Relaxed crystal structures

CaMn3Si2O8 (Pmn21), relaxed in r2SCAN+U:
{"group": "Pmn2_1", "cell": {"a": 6.391, "b": 10.9, "c": 4.916}, "sites": [["Mn", "4b", 0.7491, 0.7602, 0], ["Mn", "2a", 0, 0.029, 0.9808], ["Ca", "2a", 0, 0.5288, 0.5096], ["Si", "2a", 0, 0.851, 0.4233], ["Si", "2a", 0, 0.3326, 0.0772], ["O", "2a", 0, 0.8476, 0.7538], ["O", "2a", 0, 0.7133, 0.2793], ["O", "4b", 0.206, 0.9173, 0.2871], ["O", "2a", 0, 0.3309, 0.7475], ["O", "2a", 0, 0.1939, 0.2151], ["O", "4b", 0.2035, 0.3995, 0.2148]]}

CdMn3Si2O8 (Pmn21), relaxed in r2SCAN+U:
{"group": "Pmn2_1", "cell": {"a": 6.349, "b": 10.813, "c": 4.919}, "sites": [["Mn", "4b", 0.7496, 0.7567, 0], ["Mn", "2a", 0, 0.0296, 0.9835], ["Cd", "2a", 0, 0.5304, 0.5127], ["Si", "2a", 0, 0.8502, 0.4253], ["Si", "2a", 0, 0.3375, 0.0748], ["O", "2a", 0, 0.8464, 0.7552], ["O", "2a", 0, 0.7113, 0.2809], ["O", "4b", 0.2068, 0.9166, 0.2877], ["O", "2a", 0, 0.3337, 0.7456], ["O", "2a", 0, 0.1976, 0.2133], ["O", "4b", 0.2055, 0.4039, 0.2153]]}
